Relaxed point defects in PbCa3S4 (Cmmm)

Each is one defect in a periodic cell, named by the atoms that it adds and removes. Nearby atoms may have rearranged, and its site needn't be the most stable one. Unless it was free, the lattice is the bulk crystal's, which may come from another functional.

S in place of one Ca atom (Ca17Pb6S25, charge -4), relaxed in r2SCAN+rVV10:
48
Lattice="-5.7568 4.0792 -8.1171 5.7568 4.0792 -8.1171 0 -8.1585 -8.1171" pbc="T T T"
Pb 0.436 0.273 -20.539
Ca -2.789 -1.983 -18.297
S 0.032 2.209 -18.26
S -0.009 6.023 -18.308
S 0.066 -2.138 -18.241
Ca 2.942 -2.204 -18.018
S -2.956 0.156 -16.382
Pb -0.083 -0.056 -16.269
Ca -0.035 -4.062 -16.234
S 2.862 0.083 -16.156
Ca 0.027 4.147 -16.245
Pb -5.297 -3.823 -15.976
Ca -2.873 1.989 -14.261
S -3.502 -3.15 -14.194
S -0.029 -2.125 -14.228
Ca 2.681 -2.016 -14.177
S 5.251 -1.701 -14.222
Ca 2.869 2.076 -14.184
S -0.001 2.169 -14.221
S 0.025 5.988 -14.176
Pb -0.114 -0.043 -12.275
S -2.81 4.068 -12.315
S 2.787 -4.061 -12.188
Ca -0.012 -4.036 -12.162
S -2.961 -0.022 -12.24
S 2.842 4.085 -12.152
S 2.876 0.08 -12.14
Ca 0.013 4.108 -12.144
S -2.624 -4.354 -11.584
Ca -2.881 1.885 -10.334
Ca 2.912 -2 -10.216
S 0.064 2.079 -10.202
S 0.131 -6.016 -10.093
S 0.002 -2.053 -10.139
Ca -2.874 -2.046 -10.142
Ca 2.904 2.057 -10.125
S -2.642 3.86 -8.715
Ca 0.001 -4.053 -8.102
S -2.915 0.015 -8.099
S 2.954 0.021 -8.129
Pb -0.003 0.069 -8.125
S 2.776 3.983 -8.041
S 0.002 -2.059 -6.093
Ca 2.926 2.075 -6.062
S -0.009 2.159 -6.062
Ca -2.862 2.339 -6.049
Ca -0.01 -4.062 -4.102
Pb 0.023 0.028 -3.962

S in place of one Ca atom (Ca17Pb6S25, charge +1, atomic moments summing to 0.7 μB), relaxed in r2SCAN+rVV10:
48
Lattice="-5.7568 4.0792 -8.1171 5.7568 4.0792 -8.1171 0 -8.1585 -8.1171" pbc="T T T"
S 0 2.052 -22.234
Pb -0.001 0.059 -20.346
Ca -0.001 4.083 -20.28
Ca -2.948 -2.062 -18.265
Ca 2.947 -2.063 -18.266
S -0.001 2.114 -18.279
S -0.001 6.015 -18.26
S 0.001 -2.397 -18.157
Ca 0 4.068 -16.256
S -2.973 -4.077 -16.234
S -2.936 -0.024 -16.234
Pb -0.001 0.029 -16.181
S 2.935 -0.027 -16.235
S 0 2.068 -14.253
Ca -2.858 -2.045 -14.194
Ca 2.858 -2.045 -14.194
Ca -2.886 2.022 -14.215
Ca 2.885 2.021 -14.216
S -0.001 6.046 -14.241
S -0.002 -1.963 -14.049
Ca -0.001 4.077 -12.342
S -2.832 -4.092 -12.178
Ca 0 -4.105 -12.224
S 2.832 -4.091 -12.177
S -2.934 0 -12.171
S 2.934 -0.001 -12.173
S -2.803 4.059 -12.172
S 2.8 4.058 -12.172
Pb 0.001 -0.082 -12.133
S -0.001 -6.033 -10.159
S 0 -2.173 -10.155
Ca -2.874 -2.055 -10.147
Ca 2.874 -2.054 -10.148
Ca -2.949 2.042 -10.136
Ca 2.946 2.042 -10.137
S -0.004 2.404 -10.025
S 0.002 4.084 -8.778
Ca -0.001 -4.108 -8.124
S -2.93 -0.012 -8.123
S 2.929 -0.013 -8.124
S 2.973 4.08 -8.118
Pb 0 -0.036 -8.04
S -0.001 -2.131 -6.126
Ca -2.854 2.034 -6.104
Ca 2.853 2.034 -6.104
S 0 2.084 -6.104
Pb -0.001 0.062 -4.125
Pb 0 -0.039 -0.042

S in place of one Ca atom (Ca17Pb6S25, charge -1, atomic moments summing to 0.7 μB), relaxed in r2SCAN+rVV10:
48
Lattice="-5.7568 4.0792 -8.1171 5.7568 4.0792 -8.1171 0 -8.1585 -8.1171" pbc="T T T"
Pb 0.078 -0.141 -20.141
S 0.021 -2.16 -18.263
S 0.023 2.11 -18.27
Ca 2.962 -2.121 -18.165
Ca -2.867 -2.044 -18.197
S 0.016 6.042 -18.245
S -2.918 0.118 -16.346
Ca -0.029 -4.089 -16.2
Pb -0.084 -0.029 -16.16
S 2.967 -0.001 -16.224
Ca 0.032 4.082 -16.248
S 5.377 -1.689 -14.495
S -0.03 -2.15 -14.212
Ca 2.685 -2.036 -14.199
Ca -2.858 2.012 -14.224
Ca 2.921 2.026 -14.22
S 0.021 2.147 -14.249
S 0.03 6.036 -14.169
S -4.435 -2.448 -13.64
Ca -5.649 -0.074 -12.253
Pb -0.07 -0.008 -12.254
Ca -0.025 -4.071 -12.21
S 2.899 -4.072 -12.192
S 2.986 0.031 -12.176
Ca 0.028 4.038 -12.189
S -2.787 4.118 -12.203
S 2.849 4.064 -12.179
S -2.872 0.156 -12.092
S -2.776 -4.283 -11.97
S 0.004 -2.058 -10.254
S 0.072 -6.036 -10.162
Ca -2.879 -2.035 -10.232
Ca 2.921 -1.983 -10.187
Ca 2.9 2.036 -10.153
Ca -2.838 2.056 -10.152
S 0.051 2.134 -10.157
Ca 0.068 -3.918 -8.286
S -2.794 3.981 -8.222
S -2.909 -0.014 -8.104
Pb 0.013 0.039 -8.146
S 2.967 0.023 -8.119
Pb -5.616 4.046 -8.148
S 2.815 4.032 -8.094
S 0.042 -2.111 -6.112
Ca 2.91 2.04 -6.09
Ca -2.86 2.092 -6.071
S 0.023 2.116 -6.084
Pb 0.043 -0.014 -4.067

S in place of one Ca atom (Ca17Pb6S25, charge -3, atomic moments summing to 0.7 μB), loosely relaxed in r2SCAN+rVV10:
48
Lattice="-5.7568 4.0792 -8.1171 5.7568 4.0792 -8.1171 0 -8.1585 -8.1171" pbc="T T T"
Pb 0.338 0.183 -20.512
S 0.049 -2.106 -18.271
Ca -2.822 -1.923 -18.334
S 0.021 2.182 -18.286
S -0.009 6.051 -18.263
Ca 2.914 -2.147 -18.067
S -2.948 0.15 -16.374
Pb -0.082 -0.041 -16.253
Ca -0.002 4.111 -16.25
Ca -0.055 -4.03 -16.208
S 2.902 0.078 -16.16
Pb -5.412 -3.9 -16.013
S -3.249 -3.436 -14.214
S 0.053 -2.087 -14.225
Ca 2.778 -1.993 -14.189
S 5.425 -1.756 -14.213
Ca -2.879 1.987 -14.247
Ca 2.869 2.065 -14.183
S -0.008 2.162 -14.217
S -0.02 5.972 -14.191
Pb -0.106 -0.037 -12.26
S -2.828 4.087 -12.297
Ca -0.035 -4.014 -12.203
S 2.816 -4.041 -12.212
S -2.956 0.011 -12.188
S 2.905 0.084 -12.145
Ca -0.012 4.099 -12.146
S 2.822 4.085 -12.145
S -2.69 -4.233 -11.628
Ca -2.882 1.951 -10.288
Ca 2.901 -1.994 -10.212
S 0.034 2.122 -10.164
S 0.078 -6.007 -10.108
S 0.006 -2.06 -10.147
Ca -2.877 -1.999 -10.113
Ca 2.891 2.067 -10.121
S -2.711 4.008 -8.686
Ca 0.014 -4.048 -8.107
S -2.934 0.034 -8.085
S 2.934 0.026 -8.128
Pb 0.015 0.053 -8.131
S 2.806 4.026 -8.062
S 0 -2.067 -6.086
Ca 2.896 2.075 -6.081
S -0.009 2.15 -6.069
Ca -2.867 2.086 -6.037
Ca 0.006 -4.047 -4.083
Pb 0.033 0.026 -3.976

S in place of one Pb atom (Ca18Pb5S25, charge +2), relaxed in r2SCAN+rVV10:
48
Lattice="-5.7568 4.0792 -8.1171 5.7568 4.0792 -8.1171 0 -8.1585 -8.1171" pbc="T T T"
Pb -0.001 -0.021 -20.113
S 0.051 -2.147 -18.257
Ca 2.951 -1.979 -18.337
S -0.001 2.123 -18.328
Ca -2.94 -2.07 -18.245
S -0.01 6.096 -18.24
Ca 0.001 4.086 -16.318
Ca -0.188 -4.075 -16.231
S 3.347 -4.084 -16.165
S -2.937 -0.023 -16.239
Pb 0.007 0.029 -16.196
S 2.934 -0.034 -16.236
S 5.452 -4.08 -15.821
S 5.697 -2.39 -14.568
S -0.057 6.449 -14.571
Ca -2.825 -2.071 -14.251
S 0.029 -2.133 -14.235
Ca 2.813 -1.992 -14.156
Ca -2.887 2.022 -14.222
Ca 2.89 2.046 -14.232
S 0.005 2.22 -14.225
S -2.834 -4.062 -12.207
Ca 0.011 -4.093 -12.165
S 2.848 -4.086 -12.19
S -2.956 -0.038 -12.211
Pb -0.02 0.014 -12.169
S 2.965 -0.024 -12.197
S -2.77 4.083 -12.188
S 2.797 4.119 -12.204
Ca 0.017 3.971 -12.061
S -0.012 -6.074 -10.172
S 0 -2.1 -10.184
Ca -2.866 -2.032 -10.158
Ca 2.934 1.991 -10.198
Ca 2.865 -2.05 -10.145
Ca -2.913 2.06 -10.121
S 0.062 2.119 -10.078
Ca -0.001 -4.088 -8.231
S -2.946 0.015 -8.121
Pb 0.01 -0.049 -8.082
S 2.948 0.025 -8.118
S -2.906 4.078 -8.113
S -0.002 -2.245 -6.118
Ca -2.808 2.08 -6.137
S 0.034 2.17 -6.127
Ca 2.806 1.978 -6.03
Ca 0.012 -3.953 -3.963
Pb -0.002 0.006 -3.983

S in place of one Pb atom (Ca18Pb5S25, charge +1, atomic moments summing to 0.6 μB), loosely relaxed in r2SCAN+rVV10:
48
Lattice="-5.7568 4.0792 -8.1171 5.7568 4.0792 -8.1171 0 -8.1585 -8.1171" pbc="T T T"
Pb 0.015 -0.025 -20.111
S 0.061 -2.132 -18.259
Ca 2.965 -1.995 -18.339
S 0.007 2.122 -18.306
S 0.001 6.036 -18.296
Ca -2.936 -2.091 -18.238
S -2.931 -0.014 -16.254
S 2.941 -0.019 -16.252
Ca 0.01 4.108 -16.32
S 3.05 -4.063 -16.225
Pb 0.011 0.024 -16.201
S 5.21 -4.082 -15.48
S 5.72 -2.225 -14.435
S -0.007 6.233 -14.371
Ca -2.817 -2.087 -14.277
S 0.025 -2.123 -14.228
Ca 2.817 -1.998 -14.172
Ca -2.882 2.025 -14.229
Ca 2.899 2.053 -14.243
S 0.011 2.207 -14.238
S -2.826 -4.062 -12.214
Ca 0.017 -4.099 -12.177
S 2.856 -4.085 -12.201
S -2.952 -0.039 -12.233
Pb -0.021 0.029 -12.181
S 2.948 -0.014 -12.206
S -2.783 4.073 -12.194
S 2.813 4.116 -12.225
Ca 0.018 4.036 -12.126
S 0.002 -6.043 -10.197
S 0.009 -2.099 -10.193
Ca -2.858 -2.025 -10.178
Ca 2.873 -2.047 -10.16
Ca 2.948 2.011 -10.208
Ca -2.914 2.074 -10.126
S 0.067 2.132 -10.132
Ca 0.006 -4.089 -8.239
S -2.932 0.007 -8.141
Pb 0.015 -0.023 -8.104
S 2.953 0.017 -8.133
S -2.801 4.077 -8.128
Ca -0.069 4.07 -8.118
Ca -2.809 2.088 -6.16
S 0.005 -2.222 -6.139
S 0.034 2.142 -6.117
Ca 2.825 1.985 -6.047
Ca 0.007 -4.017 -4.028
Pb 0.002 -0.003 -3.961

Ca in place of one S atom (Ca19Pb6S23, charge +2), loosely relaxed in r2SCAN+rVV10:
48
Lattice="-5.7568 4.0792 -8.1171 5.7568 4.0792 -8.1171 0 -8.1585 -8.1171" pbc="T T T"
Pb -0.4 0.083 -19.876
Ca 2.759 -1.968 -18.349
Ca -2.978 -2.059 -18.205
S -0.101 -2.107 -18.205
S -0.048 2.177 -18.18
S 2.935 -0.012 -16.259
S -2.954 0.047 -16.239
Pb 0.082 0.092 -16.156
Ca -0.017 4.146 -16.181
S -2.834 -4.021 -16.142
Ca -4.684 -3.688 -14.217
S 0.218 -2.142 -14.213
Ca 2.96 -2.039 -14.222
Ca -2.402 -1.706 -14.203
Ca 2.871 2.027 -14.216
Ca -2.894 2.099 -14.194
S -0.009 2.164 -14.179
S 0.013 6.084 -14.172
S -2.837 -3.98 -12.27
Ca -0.042 -4.047 -12.204
S -2.946 0.049 -12.165
S 2.945 -0.03 -12.202
Ca 5.755 -0.036 -12.207
Ca -0.024 4.111 -12.165
S 2.806 4.067 -12.161
S 2.733 -4.082 -12.101
Pb 0.055 0.075 -12.119
S -2.845 4.112 -12.142
S -0.121 -5.999 -10.242
Ca -2.892 -2.002 -10.155
S 5.713 1.917 -10.212
Ca 2.823 2.006 -10.188
S -0.037 -2.133 -10.147
Ca 2.804 -1.968 -10.092
Ca -2.906 2.063 -10.128
S -0.038 2.137 -10.145
Pb 5.347 4.166 -8.544
S 2.726 4.087 -8.191
Ca -0.013 -4.091 -8.139
S -2.953 -0.008 -8.133
Pb -0.011 -0.011 -8.133
S 2.917 0.048 -8.098
Ca -0.047 4.062 -8.112
S -0.016 -2.182 -6.11
Ca -2.765 1.882 -6.089
S 0.026 2.125 -6.096
Ca 2.876 2.053 -6.071
Pb 0.01 -0.038 -4.166

Ca in place of one S atom (Ca19Pb6S23, charge +4), loosely relaxed in r2SCAN+rVV10:
48
Lattice="-5.7568 4.0792 -8.1171 5.7568 4.0792 -8.1171 0 -8.1585 -8.1171" pbc="T T T"
Pb -0.344 -0.069 -19.809
Ca 2.792 -1.992 -18.341
Ca -3.003 -2.076 -18.204
S -0.112 -2.085 -18.229
S -0.048 2.165 -18.246
S 2.768 -4.052 -16.283
S 2.962 -0.053 -16.233
S -3.005 -0.001 -16.224
Ca -0.017 4.107 -16.173
S -2.851 -4.005 -16.104
Pb 0.075 0.133 -16.13
Ca -4.664 -3.798 -14.181
S 0.181 -2.123 -14.23
Ca 2.807 -2.04 -14.213
Ca -2.383 -1.736 -14.198
Ca 2.878 2.028 -14.218
Ca -2.913 2.092 -14.206
S -0.014 2.151 -14.196
S 0.022 6.056 -14.176
S -2.832 -3.985 -12.278
Ca -0.023 -4.065 -12.213
S 2.979 -0.054 -12.226
S -3.009 0.032 -12.186
Ca -0.019 4.083 -12.177
S 2.788 -4.075 -12.132
Pb 0.037 0.101 -12.134
S 2.812 4.05 -12.143
S -2.846 4.102 -12.138
Ca 5.733 0.182 -12.023
S -0.11 -6.006 -10.205
S -0.036 -2.069 -10.238
Ca -2.907 -1.992 -10.179
Ca 2.779 2.011 -10.171
Ca 2.825 -1.973 -10.112
Ca -2.876 2.073 -10.118
S -0.045 2.141 -10.132
S 5.697 2.058 -10.073
Pb 5.385 4.119 -8.572
Ca -0.023 -3.896 -8.294
S -2.954 -0.02 -8.158
Pb 0.002 0 -8.143
S 2.922 0.037 -8.119
Ca -0.042 4.051 -8.112
S -0.02 -2.218 -6.096
Ca -2.737 1.814 -6.091
Ca 2.886 2.02 -6.08
S 0.044 2.13 -6.102
Pb 0.021 0.015 -4.213

Ca in place of one S atom (Ca19Pb6S23, charge -2), loosely relaxed in r2SCAN+rVV10:
48
Lattice="-5.7568 4.0792 -8.1171 5.7568 4.0792 -8.1171 0 -8.1585 -8.1171" pbc="T T T"
Ca 0.704 0.36 -22.394
Pb -0.51 0.19 -19.638
Ca 2.878 -2.081 -18.334
S 0.123 -2.432 -18.178
Ca -2.788 -1.908 -18.242
S 0.131 2.433 -18.17
Pb -0.101 0.048 -16.544
S 2.943 -0.015 -16.325
S -2.967 0.089 -16.162
S 2.631 -4.147 -16.09
S -2.875 -4.007 -16.117
Ca 0.02 4.184 -16.143
Ca 2.864 1.985 -14.257
S 0.112 -2.071 -14.246
Ca 2.914 -2.039 -14.247
Ca -2.549 -1.802 -14.212
Ca -2.886 2.114 -14.156
S -0.014 2.134 -14.204
S -0.013 5.978 -14.1
S -2.911 -4.005 -12.288
Ca -0.09 -3.953 -12.254
S 2.631 -4.024 -12.263
Ca -5.698 -0.129 -12.319
S 2.759 4.011 -12.277
S 2.978 -0.004 -12.183
S -2.861 0.056 -12.171
Pb 0.07 0.063 -12.168
Ca -0.03 4.024 -12.148
S -2.837 4.11 -12.096
S 0.161 -5.684 -10.258
S -5.637 1.709 -10.256
Ca -2.852 -2.001 -10.172
S 0.006 -2.073 -10.131
Ca 2.887 -2.008 -10.12
Ca -2.887 2.075 -10.1
S 0.004 2.074 -10.114
Ca 2.96 2.099 -10.139
Pb 5.204 4.259 -8.889
Ca -0.007 -4.095 -8.083
S -2.898 -0.001 -8.107
Pb 0.014 -0.008 -8.059
S 2.949 0.032 -8.101
Ca -0.08 3.996 -8.043
S -0.011 -2.136 -6.087
Ca -2.829 1.951 -6.077
Ca 2.86 2.031 -6.016
S -0.042 2.086 -6.036
Pb -0.136 -0.019 -3.858

Ca in place of one S atom (Ca19Pb6S23, charge -4, atomic moments summing to 0.7 μB), loosely relaxed in r2SCAN+rVV10:
48
Lattice="-5.7568 4.0792 -8.1171 5.7568 4.0792 -8.1171 0 -8.1585 -8.1171" pbc="T T T"
Ca 0.73 0.274 -22.507
Pb -0.502 0.588 -19.785
Ca 2.7 -1.913 -18.4
S 0.026 5.777 -18.386
Ca -2.648 -1.881 -18.344
S 0.046 -2.462 -18.116
S 0.284 2.516 -18.027
Pb 4.903 -3.3 -16.787
Pb -0.046 0.073 -16.635
S 2.895 0.11 -16.334
S -2.918 0.104 -16.203
S -2.845 -4.051 -16.103
Ca 0.014 4.261 -16.081
Ca 2.9 -2.139 -14.408
S 0.123 -2.07 -14.307
Ca -2.532 -1.818 -14.258
Ca 2.866 2.002 -14.236
Ca -2.906 2.066 -14.164
S -0.017 2.123 -14.199
S 0.004 5.931 -13.985
S 2.663 -4.101 -12.414
S -2.805 -3.975 -12.337
Ca -0.018 -3.961 -12.312
Ca -5.713 -0.164 -12.269
S -2.86 0.038 -12.181
Pb 0.085 0.036 -12.217
S 2.962 -0.031 -12.247
S 2.737 3.979 -12.214
S -2.814 4.026 -12.094
Ca -0.026 3.974 -12.087
S 0.487 -5.593 -10.338
S 0.023 -2.071 -10.172
Ca -2.794 -1.978 -10.178
Ca 2.889 -2.027 -10.192
S -0.049 1.987 -10.117
Ca 2.958 2.048 -10.094
Ca -2.971 2.071 -10.088
Ca -0.016 -4.133 -8.169
S 2.963 -0.058 -8.1
S -2.875 0.032 -8.074
Pb 0.019 -0.042 -7.999
S 2.502 3.703 -7.95
Ca -0.106 3.902 -8.03
S -0.02 -2.227 -6.104
Ca -2.817 1.917 -6.016
Ca 2.829 1.916 -5.987
S -0.083 2.004 -5.996
Pb -0.174 0.068 -3.448

Ca in place of one S atom (Ca19Pb6S23, charge +3, atomic moments summing to 0.2 μB), loosely relaxed in r2SCAN+rVV10:
48
Lattice="-5.7568 4.0792 -8.1171 5.7568 4.0792 -8.1171 0 -8.1585 -8.1171" pbc="T T T"
Pb -0.356 -0.03 -19.805
Ca 2.781 -1.974 -18.34
Ca -2.994 -2.062 -18.203
S -0.108 -2.096 -18.214
S -0.046 2.166 -18.211
S -2.965 0.032 -16.234
S 2.946 -0.022 -16.247
Ca -0.017 4.121 -16.178
S -2.849 -4.006 -16.12
Pb 0.079 0.111 -16.13
Ca -4.714 -3.703 -14.203
S 0.202 -2.131 -14.215
Ca 2.901 -2.029 -14.217
Ca -2.4 -1.72 -14.2
Ca 2.875 2.032 -14.213
Ca -2.905 2.1 -14.199
S -0.012 2.157 -14.181
S 0.009 6.079 -14.178
S -2.849 -3.974 -12.283
Ca -0.033 -4.054 -12.2
S -2.965 0.049 -12.169
S 2.956 -0.035 -12.21
Ca 5.746 0.031 -12.156
Ca -0.022 4.101 -12.172
S 2.809 4.068 -12.153
S 2.77 -4.077 -12.116
Pb 0.047 0.078 -12.117
S -2.845 4.11 -12.138
S -0.113 -6.013 -10.216
S -0.036 -2.11 -10.176
Ca -2.895 -1.997 -10.163
Ca 2.787 2.001 -10.189
S 5.694 1.968 -10.171
Ca 2.813 -1.971 -10.102
Ca -2.893 2.068 -10.125
S -0.048 2.146 -10.136
Pb 5.396 4.076 -8.601
Ca -0.013 -4.009 -8.194
S 2.765 4.096 -8.184
S -2.954 -0.006 -8.141
Pb -0.003 -0.009 -8.141
S 2.921 0.046 -8.108
Ca -0.039 4.063 -8.109
S -0.017 -2.184 -6.103
Ca -2.765 1.869 -6.089
Ca 2.877 2.039 -6.075
S 0.028 2.136 -6.102
Pb 0.017 -0.004 -4.208

Ca in place of one S atom (Ca19Pb6S23, charge +1, atomic moments summing to 0.6 μB), loosely relaxed in r2SCAN+rVV10:
48
Lattice="-5.7568 4.0792 -8.1171 5.7568 4.0792 -8.1171 0 -8.1585 -8.1171" pbc="T T T"
Pb -0.442 0.211 -19.798
S 0.034 5.867 -18.376
Ca 2.746 -1.985 -18.347
S -0.043 -2.254 -18.167
Ca -2.92 -2.026 -18.23
S -0.027 2.273 -18.14
S 2.936 -0.008 -16.262
S 2.698 -4.065 -16.249
S -2.947 0.058 -16.246
Pb 0.062 0.06 -16.243
Ca -0.001 4.177 -16.161
S -2.866 -4.029 -16.141
Ca -4.786 -3.726 -14.222
S 0.171 -2.102 -14.247
Ca 2.941 -2.061 -14.224
Ca -2.466 -1.753 -14.23
Ca 2.878 2.016 -14.215
Ca -2.884 2.092 -14.187
S 0 2.141 -14.194
S 0.003 6.049 -14.139
S -2.874 -3.98 -12.283
Ca -0.069 -3.996 -12.237
Ca -5.736 -0.09 -12.228
S -2.916 0.035 -12.187
S 2.957 -0.026 -12.204
S 2.82 4.051 -12.162
S 2.68 -4.042 -12.141
Pb 0.058 0.072 -12.139
S -2.84 4.106 -12.138
Ca -0.014 4.086 -12.149
S -0.099 -5.873 -10.288
Ca -2.893 -1.996 -10.161
Ca 2.898 2.026 -10.157
S -0.037 -2.11 -10.142
Ca 2.804 -1.95 -10.093
Ca -2.904 2.05 -10.126
S -0.014 2.1 -10.136
Pb 5.317 4.295 -8.656
Ca -0.01 -4.081 -8.157
S -2.929 -0.013 -8.118
Pb 0 -0.006 -8.109
S 2.928 0.047 -8.083
Ca -0.056 4.015 -8.091
S -0.005 -2.185 -6.096
Ca -2.767 1.886 -6.074
S 0.021 2.101 -6.059
Ca 2.883 2.063 -6.057
Pb 0.006 -0.072 -4.08

Ca in place of one S atom (Ca19Pb6S23, charge -1, atomic moments summing to 0.3 μB), loosely relaxed in r2SCAN+rVV10:
48
Lattice="-5.7568 4.0792 -8.1171 5.7568 4.0792 -8.1171 0 -8.1585 -8.1171" pbc="T T T"
Pb -0.489 0.259 -19.742
Ca 2.837 -2.073 -18.348
Ca -2.823 -1.941 -18.253
S 0.082 -2.403 -18.169
S 0.054 2.388 -18.145
Pb -0.014 0.03 -16.465
S 2.955 -0.032 -16.287
S -2.933 0.083 -16.203
S 2.644 -4.114 -16.102
S -2.864 -4.015 -16.134
Ca 0.02 4.181 -16.125
Ca -4.986 -3.731 -14.336
S 0.116 -2.055 -14.265
Ca 2.905 -2.064 -14.211
Ca -2.539 -1.795 -14.223
Ca 2.875 1.995 -14.242
Ca -2.884 2.104 -14.164
S -0.007 2.113 -14.214
S -0.012 5.993 -14.083
S -2.927 -3.991 -12.304
Ca -0.1 -3.947 -12.256
Ca -5.703 -0.123 -12.269
S 2.772 4.013 -12.252
S 2.624 -4.01 -12.202
S -2.873 0.041 -12.18
S 2.982 -0.005 -12.188
Pb 0.069 0.073 -12.161
Ca -0.026 4.025 -12.14
S -2.843 4.104 -12.107
S 0.078 -5.691 -10.263
Ca -2.876 -2.001 -10.166
S -5.62 1.692 -10.235
S -0.016 -2.066 -10.137
Ca 2.849 -1.969 -10.104
Ca -2.877 2.06 -10.107
S 0.01 2.07 -10.111
Ca 2.96 2.091 -10.134
Pb 5.193 4.251 -8.912
Ca 0.013 -4.049 -8.129
S -2.902 -0.012 -8.109
Pb 0.013 -0.002 -8.059
S 2.946 0.045 -8.086
Ca -0.068 3.99 -8.055
S -0.004 -2.167 -6.079
Ca -2.811 1.926 -6.072
Ca 2.865 2.049 -6.013
S -0.027 2.092 -6.028
Pb -0.103 -0.042 -3.886

Ca in place of one S atom (Ca19Pb6S23, charge -3, atomic moments summing to 1.2 μB), relaxed in r2SCAN+rVV10:
48
Lattice="-5.7568 4.0792 -8.1171 5.7568 4.0792 -8.1171 0 -8.1585 -8.1171" pbc="T T T"
Ca 0.774 0.307 -22.372
Pb -0.614 0.581 -19.76
Ca 2.758 -1.999 -18.36
S 0.067 5.79 -18.383
Ca -2.736 -1.893 -18.333
S 0.039 -2.413 -18.158
S 0.31 2.481 -18.026
Pb 5.033 -3.487 -16.809
Pb -0.041 0.056 -16.616
S 2.948 0.012 -16.301
S -2.922 0.097 -16.214
S -2.902 -4.024 -16.119
Ca 0.029 4.235 -16.098
S 0.12 -2.054 -14.304
Ca 2.911 -2.143 -14.299
Ca -2.526 -1.789 -14.253
Ca 2.879 1.985 -14.231
Ca -2.89 2.071 -14.168
S -0.001 2.119 -14.197
S -0.005 5.96 -14.047
S 2.579 -4.149 -12.379
S -2.856 -3.989 -12.322
Ca -0.076 -3.948 -12.318
Ca -5.702 -0.167 -12.245
S -2.847 0.039 -12.174
Pb 0.086 0.049 -12.201
S 2.969 -0.008 -12.214
S 2.778 4.003 -12.2
S -2.837 4.049 -12.107
Ca -0.025 4.009 -12.114
S 0.29 -5.631 -10.341
S 0.02 -2.08 -10.16
Ca -2.783 -2.008 -10.164
Ca 2.864 -2.001 -10.16
S -0.032 2.026 -10.122
Ca -2.932 2.051 -10.096
Ca 2.97 2.058 -10.103
Ca 0.018 -4.11 -8.139
S -2.861 0.009 -8.073
S 2.97 -0.025 -8.101
Ca -0.128 3.959 -8.056
Pb 0.018 -0.029 -8.03
S 2.516 3.83 -7.992
S -0.006 -2.196 -6.077
Ca -2.818 1.914 -6.042
S -0.076 2.032 -6.036
Ca 2.828 1.954 -6.033
Pb -0.103 -0.005 -3.642

Pb in place of one S atom (Ca18Pb7S23, charge -2), loosely relaxed in r2SCAN+rVV10:
48
Lattice="-5.7568 4.0792 -8.1171 5.7568 4.0792 -8.1171 0 -8.1585 -8.1171" pbc="T T T"
Pb 0.003 0.104 -20.376
S -0.001 5.951 -18.325
Ca -2.86 -2.052 -18.239
Ca 2.868 -2.051 -18.24
S 0.005 2.157 -18.216
S 0.005 -2.246 -18.143
S -2.899 0.048 -16.288
Pb 0.002 -0.01 -16.315
S 2.904 0.047 -16.29
Ca 0 4.101 -16.232
Ca -2.768 -2.075 -14.211
S 0.002 -2.148 -14.207
Ca 2.774 -2.077 -14.215
Ca -2.876 2.023 -14.219
Ca 2.882 2.024 -14.221
S 0.004 2.145 -14.212
S 0.002 5.966 -14.192
S -2.761 -4.115 -12.153
Ca 0.002 -4.098 -12.186
S 2.768 -4.116 -12.154
S -2.894 0.045 -12.155
Pb 0.005 0.035 -12.194
S 2.897 0.041 -12.163
S -2.821 4.069 -12.177
Ca 0.001 4.099 -12.154
S 2.824 4.068 -12.175
Ca -5.753 0.036 -12.137
S 0.004 -6.019 -10.19
S 0.006 -2.088 -10.199
Ca -2.895 -2.033 -10.19
Ca 2.905 -2.033 -10.192
S 0.003 2.112 -10.167
Ca -2.891 2.042 -10.138
Ca 2.897 2.037 -10.14
Ca 0.002 -4.006 -8.223
Pb 0.006 -8.079 -8.053
S -2.928 -0.004 -8.115
Pb 0.002 0.005 -8.106
S 2.93 -0.007 -8.114
S -2.766 4.027 -8.123
Ca 0.004 4.012 -8.083
S 2.774 4.025 -8.125
Pb 0.006 -6.019 -6.117
S 0.002 -2.079 -6.116
Ca -2.9 2.049 -6.074
Ca 2.908 2.049 -6.076
S 0.007 2.078 -6.065
Pb 0.001 -0.018 -4.008

Pb in place of one S atom (Ca18Pb7S23, charge -1, atomic moments summing to 0.5 μB), loosely relaxed in r2SCAN+rVV10:
48
Lattice="-5.7568 4.0792 -8.1171 5.7568 4.0792 -8.1171 0 -8.1585 -8.1171" pbc="T T T"
Pb -0.02 0.025 -20.322
Ca -2.858 -2.054 -18.252
S -0.006 5.999 -18.279
Ca 2.876 -2.056 -18.241
S 0.002 2.158 -18.24
S 0.007 -2.249 -18.142
S -2.894 0.03 -16.278
Pb 0.009 0.002 -16.316
S 2.933 0.014 -16.261
Pb -5.654 -4.074 -16.198
Ca -0.001 4.088 -16.228
Ca -2.734 -2.086 -14.244
S 0.001 -2.147 -14.212
Ca 2.743 -2.048 -14.174
Ca -2.881 2.025 -14.222
Ca 2.877 2.031 -14.22
S 0.001 2.142 -14.217
S 0.007 5.983 -14.199
S -2.783 -4.104 -12.171
Ca -0.001 -4.102 -12.181
S 2.782 -4.107 -12.162
S -2.963 -0.013 -12.203
Pb -0.017 0.05 -12.196
S 2.868 0.045 -12.151
S -2.818 4.063 -12.181
Ca 0.004 4.093 -12.157
S 2.826 4.07 -12.175
Ca 5.7 0.096 -12.102
S 0.012 -6.025 -10.171
S 0 -2.075 -10.218
Ca -2.901 -2.044 -10.185
Ca 2.9 -2.03 -10.181
Ca -2.882 2.02 -10.161
S -0.002 2.112 -10.164
Ca 2.88 2.06 -10.124
Ca 0.022 -3.956 -8.251
S -2.932 -0.009 -8.126
Pb 0 0.007 -8.11
S 2.929 -0.003 -8.12
S -2.767 4.013 -8.141
Ca 0.031 4.011 -8.087
S 2.825 4.062 -8.093
Pb 0.002 -6.009 -6.106
S -0.002 -2.082 -6.109
Ca -2.889 2.033 -6.075
Ca 2.904 2.042 -6.082
S 0.008 2.088 -6.068
Pb 0.004 0.009 -4.029
